Relaxed crystal structures

BaMg2Pb2 (P4/nmm), relaxed in PBE:
{"group": "P4/nmm", "origin": 2, "cell": {"a": 5.019, "c": 12.434}, "sites": [["Ba", "2c", 0.25, 0.25, 0.2493], ["Mg", "2a", 0.75, 0.25, 0], ["Mg", "2c", 0.25, 0.25, 0.6356], ["Pb", "2b", 0.75, 0.25, 0.5], ["Pb", "2c", 0.25, 0.25, 0.866]]}

BaZnSn (P63/mmc), relaxed in PBE:
{"group": "P6_3/mmc", "cell": {"a": 4.736, "c": 9.947}, "sites": [["Ba", "2a", 0, 0, 0], ["Zn", "2c", "1/3", "2/3", 0.25], ["Sn", "2d", "1/3", "2/3", 0.75]]}

Ba3SiO (Pnma), relaxed in PBE:
{"group": "Pnma", "cell": {"a": 7.687, "b": 10.776, "c": 7.534}, "sites": [["O", "4b", 0, 0, 0.5], ["Si", "4c", 0.0401, 0.25, 0.9872], ["Ba", "4c", 0.4804, 0.25, 0.0782], ["Ba", "8d", 0.2898, 0.041, 0.71]]}

LiBa2AlSn2 (P-4m2), relaxed in PBE:
{"group": "P-4m2", "cell": {"a": 4.875, "c": 7.932}, "sites": [["Li", "1a", 0, 0, 0], ["Al", "1b", 0.5, 0.5, 0], ["Ba", "2g", 0, 0.5, 0.318], ["Sn", "2g", 0, 0.5, 0.797]]}

BaMg2Sn2 (P4/nmm), relaxed in PBE:
{"group": "P4/nmm", "origin": 2, "cell": {"a": 4.919, "c": 12.259}, "sites": [["Ba", "2c", 0.25, 0.25, 0.2514], ["Mg", "2a", 0.75, 0.25, 0], ["Mg", "2c", 0.25, 0.25, 0.6349], ["Sn", "2b", 0.75, 0.25, 0.5], ["Sn", "2c", 0.25, 0.25, 0.8651]]}
